Relaxed structures: amorphous Al71Sc29 oxide

A learned potential made each cell by melting and quenching, and DFT then relaxed it at 0 K.

A cell of the glass, with its volume free (Al29O60Sc11), relaxed in r2SCAN+rVV10:
100
Lattice="10.3756 0 0 0 10.3756 0 0 0 10.3756" pbc="T T T"
Al 8.981 0.167 0.029
Al 7.747 4.97 0.098
Al 2.904 10.061 0.305
O 4.754 9.789 0.357
Al 10.05 2.705 0.462
O 5.244 1.994 0.626
O 6.227 4.549 0.833
Al 6.062 0.5 0.855
O 2.474 8.385 0.927
Sc 5.897 6.672 0.953
O 8.634 1.764 1.089
Sc 2.388 4.474 1.134
Al 9.334 7.544 1.301
O 8.042 6.207 1.392
O 9.607 9.381 1.368
O 1.909 0.538 1.69
Al 5.279 3.352 1.731
O 0.799 3.162 1.797
O 4.216 6.145 1.936
Al 2.897 7.341 2.246
O 6.958 0.156 2.328
O 3.574 3.286 2.291
Al 0.401 10.315 2.424
O 1.788 5.999 2.515
O 6.129 7.798 2.623
Al 2.688 1.814 2.722
Al 8.009 1.709 2.777
O 9.725 7.196 2.966
O 6.135 2.55 3.076
O 8.705 3.454 3.185
O 9.737 1.115 3.319
Sc 8.622 5.542 3.405
Al 6.77 9.174 3.437
O 3.852 0.677 3.464
Al 0.107 2.865 3.517
O 3.562 8.1 3.671
O 1.194 9.335 3.653
Sc 5.091 6.517 3.839
O 6.642 5.257 3.904
O 1.671 2.125 4.133
Al 1.731 5.652 4.234
Al 2.936 9.634 4.207
Al 5.422 1.24 4.276
O 0.394 4.503 4.272
O 7.45 1.409 4.614
Sc 10.048 8.366 4.578
O 7.942 8.57 4.596
O 5.706 9.859 4.718
Sc 7.321 3.505 4.819
O 3.411 5.673 4.863
O 0.887 6.85 5.262
Al 8.86 1.066 5.637
O 4.696 2.251 5.559
O 8.678 5.23 5.564
O 9.439 2.702 5.762
O 9.859 10.015 5.789
O 2.824 10.031 5.904
Sc 2.472 2.027 6.044
Al 10.242 4.269 6.053
O 5.567 6.996 6.061
Sc 6.574 8.834 6.203
Al 4.027 6.147 6.444
O 1.578 3.831 6.51
O 6.714 3.851 6.652
Sc 7.244 5.739 6.915
Al 5.1 3.143 7.049
Al 0.969 6.855 6.981
O 7.943 0.365 7.085
O 8.187 7.867 7.27
O 4.481 4.791 7.381
O 0.622 8.501 7.396
Al 9.331 9.379 7.381
Al 1.931 9.754 7.371
O 1.264 1.003 7.469
O 2.656 6.641 7.479
O 0.015 5.52 7.65
O 3.405 2.589 7.836
O 5.743 9.554 7.956
Al 6.69 0.671 8.279
Sc 2.607 4.43 8.29
O 5.71 2.092 8.39
O 7.567 5.861 8.926
O 2.661 9.341 8.929
Al 1.421 1.75 9.026
Al 8.323 7.615 9.097
O 9.14 9.304 9.11
O 1.017 3.44 9.392
Al 0.058 5.271 9.439
Al 4.256 2.35 9.52
Sc 2.736 7.433 9.508
Al 5.507 8.744 9.488
O 4.662 7.221 9.648
O 7.222 0.391 9.917
O 0.027 1.171 9.941
O 2.881 1.299 9.917
O 1.717 5.75 9.924
O 3.689 3.964 10.03
O 9.753 6.923 10.031
O 7.005 8.116 10.197
O 9.253 4.185 10.256
